Relaxed structures from a DFT study of these cases:
- tris(dimethylamino)silane adsorbed on a full inhibitor layer of butanethiol (bound by BuSH → C4H9* + S* + ½ H2; 2.7 per nm²) on bare W(110)
- the reaction SiH(NMe2)3 → Si(NMe2)3* + H* (SiH(NMe2)3 = tris(dimethylamino)silane) at a full inhibitor layer of butanethiol (bound by BuSH → C4H9* + S* + ½ H2; 2.7 per nm²) on bare W(110)
- the reaction SiH(NMe2)3 → SiH(NMe2)2* + NMe2* (SiH(NMe2)3 = tris(dimethylamino)silane) at a full inhibitor layer of butanethiol (bound by BuSH → C4H9* + S* + ½ H2; 2.7 per nm²) on bare W(110)
- the reaction [S]* + SiH(NMe2)3 → NMe2* + [S]SiH(NMe2)2* (SiH(NMe2)3 = tris(dimethylamino)silane) at a full inhibitor layer of butanethiol (bound by BuSH → C4H9* + S* + ½ H2; 2.7 per nm²) on bare W(110)
- tris(dimethylamino)silane adsorbed on a full inhibitor layer of butanethiol (bound by BuSH → C4H9* + S* + ½ H2; 2.7 per nm²), less one molecule per cell, on bare W(110)
- the reaction SiH(NMe2)3 → Si(NMe2)3* + H* (SiH(NMe2)3 = tris(dimethylamino)silane) at a full inhibitor layer of butanethiol (bound by BuSH → C4H9* + S* + ½ H2; 2.7 per nm²), less one molecule per cell, on bare W(110)

They can include metastable forms and reference structures, such as a clean host or a free molecule. Learned potentials proposed many of the starting structures, and made any amorphous part.

A slab (C18H46N3S3SiW84), relaxed in r2SCAN+rVV10 with the first 42 atoms held:
155
Lattice="12.9382 0 0 -5.9863 11.47 0 0 0 27.5" pbc="T T F"
W 3.862 0.273 6
W 11.586 0.819 6
W 6.373 1.365 6
W 1.159 1.912 6
W 8.883 2.458 6
W 3.669 3.004 6
W -1.545 3.55 6
W 6.179 4.096 6
W 0.965 4.643 6
W 8.69 5.189 6
W 3.476 5.735 6
W -1.738 6.281 6
W 5.986 6.827 6
W 0.772 7.374 6
W 8.497 7.92 6
W 3.283 8.466 6
W -1.931 9.012 6
W 5.793 9.558 6
W 0.579 10.104 6
W -4.635 10.651 6
W 3.09 11.197 6
W 0 0 8.235
W 7.724 0.546 8.235
W 2.51 1.092 8.235
W 10.235 1.639 8.235
W 5.021 2.185 8.235
W -0.193 2.731 8.235
W 7.531 3.277 8.235
W 2.317 3.823 8.235
W 10.042 4.37 8.235
W 4.828 4.916 8.235
W -0.386 5.462 8.235
W 7.338 6.008 8.235
W 2.124 6.554 8.235
W -3.09 7.101 8.235
W 4.635 7.647 8.235
W -0.579 8.193 8.235
W 7.145 8.739 8.235
W 1.931 9.285 8.235
W -3.283 9.832 8.235
W 4.441 10.378 8.235
W -0.772 10.924 8.235
W 3.88 0.248 10.447
W -1.543 3.543 10.413
W 5.968 6.841 10.431
W 11.591 0.822 10.479
W 6.38 1.377 10.467
W 1.167 1.899 10.47
W 8.874 2.458 10.487
W 3.671 2.995 10.478
W 6.18 4.106 10.488
W 0.975 4.633 10.473
W 8.68 5.205 10.478
W 3.47 5.73 10.485
W -1.749 6.282 10.504
W 0.773 7.367 10.492
W 8.488 7.924 10.489
W 3.275 8.465 10.474
W -1.95 8.988 10.492
W 5.8 9.57 10.475
W 0.58 10.115 10.457
W -4.631 10.656 10.497
W 3.095 11.204 10.485
W 2.611 1.082 12.611
W 5.067 2.189 12.635
W -0.24 2.772 12.605
W 10.069 4.291 12.594
W 4.802 4.887 12.62
W 7.253 6.057 12.646
W 4.623 7.679 12.649
W 7.119 8.716 12.627
W 1.917 9.226 12.642
W 4.465 10.437 12.64
W -0.746 10.92 12.58
W 0.056 0.021 12.721
W 7.766 0.532 12.665
W 10.244 1.636 12.716
W 7.523 3.304 12.687
W 2.337 3.807 12.664
W -0.425 5.45 12.661
W 2.131 6.525 12.726
W -0.568 8.245 12.661
W -3.31 9.816 12.746
W -3.133 7.059 12.756
S 1.277 2.08 14.35
C 9.44 0.374 14.416
S 8.616 5.05 14.353
S -1.329 6.866 14.441
C 2.902 7.845 14.379
C -5.04 9.958 14.392
H 10.559 2.312 14.617
H 1.739 5.924 14.606
H 2.467 8.864 14.637
H 8.349 0.24 14.692
H 3.985 7.945 14.697
H -2.77 9.967 14.678
H 7.244 10.84 14.688
H 3.922 10.865 14.728
H 7.281 9.091 14.758
H 4.981 1.478 15.149
C 2.223 6.786 15.228
C -3.776 10.035 15.245
C 10.022 1.508 15.251
H 6.972 2.91 15.469
H 9.207 2.088 15.69
H 3.99 5.663 15.652
H 1.338 7.208 15.714
H -3.698 11.039 15.676
H 11.858 0.563 15.806
H -3.794 7.982 15.871
H 3.994 2.638 16.051
C 4.66 1.774 16.174
C 3.134 6.065 16.21
H 0.395 10.713 16.24
C 11.05 1.115 16.298
H -0.878 3.03 16.314
H 2.039 4.197 16.255
C -3.686 8.97 16.331
H 6.002 4.082 16.358
H -1.533 8.892 16.424
H 2.005 10.006 16.423
C 6.592 3.163 16.476
H 4.089 0.939 16.584
H 3.531 6.804 16.915
H 10.573 0.428 17.006
N 5.793 2.084 17.008
C 11.607 2.332 17.023
C 2.413 4.952 16.953
H -4.539 9.105 17.007
C 1.108 10.325 16.973
H 7.445 3.377 17.123
C -2.377 9.065 17.096
H 0.669 9.424 17.431
H 1.559 5.34 17.513
H -2.248 10.054 17.545
H 10.815 2.863 17.557
H -0.566 2.048 17.747
H 3.082 4.453 17.658
H -2.325 8.319 17.891
N 1.455 11.337 17.947
Si 6.346 1.14 18.325
H 3.385 10.601 18.33
H 3.772 2.212 18.728
C 2.479 10.899 18.872
N 4.929 0.495 19.063
H 2.846 0.772 19.182
H 7.157 2.048 19.186
C 3.778 1.325 19.362
H 2.165 10.031 19.473
H 8.73 0.236 19.557
H -0.162 10.152 19.62
H -1.908 10.224 19.873
C -0.979 10.804 19.928
H 3.767 1.654 20.411
H -0.825 11.077 20.983

A slab (C18H46N3S3SiW84), relaxed in r2SCAN+rVV10 with the first 42 atoms held:
155
Lattice="12.9382 0 0 -5.9863 11.47 0 0 0 27.5" pbc="T T F"
W 3.862 0.273 6
W 11.586 0.819 6
W 6.373 1.365 6
W 1.159 1.912 6
W 8.883 2.458 6
W 3.669 3.004 6
W -1.545 3.55 6
W 6.179 4.096 6
W 0.965 4.643 6
W 8.69 5.189 6
W 3.476 5.735 6
W -1.738 6.281 6
W 5.986 6.827 6
W 0.772 7.374 6
W 8.497 7.92 6
W 3.283 8.466 6
W -1.931 9.012 6
W 5.793 9.558 6
W 0.579 10.104 6
W -4.635 10.651 6
W 3.09 11.197 6
W 0 0 8.235
W 7.724 0.546 8.235
W 2.51 1.092 8.235
W 10.235 1.639 8.235
W 5.021 2.185 8.235
W -0.193 2.731 8.235
W 7.531 3.277 8.235
W 2.317 3.823 8.235
W 10.042 4.37 8.235
W 4.828 4.916 8.235
W -0.386 5.462 8.235
W 7.338 6.008 8.235
W 2.124 6.554 8.235
W -3.09 7.101 8.235
W 4.635 7.647 8.235
W -0.579 8.193 8.235
W 7.145 8.739 8.235
W 1.931 9.285 8.235
W -3.283 9.832 8.235
W 4.441 10.378 8.235
W -0.772 10.924 8.235
W -1.548 3.546 10.411
W 5.969 6.847 10.43
W 0.589 10.106 10.443
W 3.89 0.276 10.455
W 11.59 0.819 10.482
W 6.368 1.36 10.493
W 1.164 1.896 10.468
W 8.87 2.459 10.486
W 3.663 2.992 10.483
W 6.169 4.083 10.498
W 0.971 4.632 10.473
W 8.679 5.204 10.474
W 3.468 5.726 10.48
W -1.746 6.288 10.506
W 0.778 7.354 10.479
W 8.486 7.922 10.477
W 3.282 8.465 10.465
W -1.93 9.003 10.497
W 5.805 9.568 10.475
W -4.629 10.653 10.497
W 3.096 11.204 10.467
W 7.793 0.499 12.635
W 2.622 1.085 12.636
W -0.267 2.78 12.599
W 2.316 3.823 12.642
W 10.067 4.287 12.587
W 4.786 4.913 12.609
W 7.249 6.038 12.596
W 4.61 7.677 12.63
W 1.963 9.239 12.589
W -3.337 9.844 12.639
W 4.467 10.445 12.641
W 0.05 0.01 12.706
W 10.244 1.636 12.718
W 7.542 3.31 12.68
W -0.433 5.462 12.67
W 2.111 6.534 12.716
W -0.574 8.259 12.678
W 7.129 8.746 12.709
W 5.063 2.189 12.765
W -3.121 7.067 12.76
W -0.751 10.93 12.768
H -0.754 9.601 14.016
S 1.186 2.009 14.325
S 8.721 5.268 14.333
C 9.461 0.382 14.422
C 2.886 7.869 14.366
S -1.321 6.858 14.452
H 6.844 7.945 14.511
C -5.002 9.914 14.462
H 10.613 2.294 14.638
H 2.547 8.918 14.595
H 8.375 0.255 14.698
H 1.734 5.971 14.657
H 3.974 7.889 14.681
H -3.913 10.052 14.707
H 3.935 10.863 14.717
H -5.464 10.86 14.827
H 7.425 2.249 14.876
Si 5.142 0.449 15.149
N 5.316 2.299 15.065
H 6.684 3.872 15.136
C 2.116 6.898 15.239
C 7.344 8.73 15.21
C 10.069 1.495 15.267
H 4.59 4.239 15.306
H 0.995 9.739 15.348
C 6.648 2.815 15.411
H 3.35 2.996 15.414
H 1.183 7.365 15.563
H 8.149 8.12 15.633
H 9.278 2.087 15.735
C 4.372 3.232 15.687
H 11.9 0.529 15.778
H -1.786 9.479 15.782
H 5.501 9.663 15.757
N 3.668 0.046 16.072
H 3.839 5.934 16.071
C 6.252 9.022 16.231
N 6.434 0.033 16.294
C 11.099 1.064 16.298
C 1.089 10.212 16.325
H -0.814 2.969 16.375
C 2.878 6.321 16.422
H 6.874 2.742 16.481
H 1.821 4.428 16.454
H 5.745 8.078 16.466
C -2.252 10.129 16.527
H 2.159 10.293 16.579
H -3.262 9.747 16.717
H 2.737 1.826 16.752
H 4.481 3.249 16.78
H 10.631 0.349 16.984
C 2.93 0.807 17.062
C 11.67 2.25 17.062
C 2.077 5.242 17.138
H 3.106 7.146 17.107
H 0.63 9.539 17.068
H 1.95 0.339 17.217
H 7.223 10.632 17.315
H 1.138 5.649 17.522
C 6.77 9.658 17.511
H -1.69 10.025 17.469
C 6.343 0.585 17.634
H 10.889 2.771 17.621
H 5.718 1.478 17.656
H -0.5 1.932 17.77
H 3.429 0.829 18.046
H 7.336 0.858 18.018
H 2.629 4.82 17.979
H 7.525 9.029 17.988
H 5.959 9.811 18.227
H -0.08 11.336 18.346
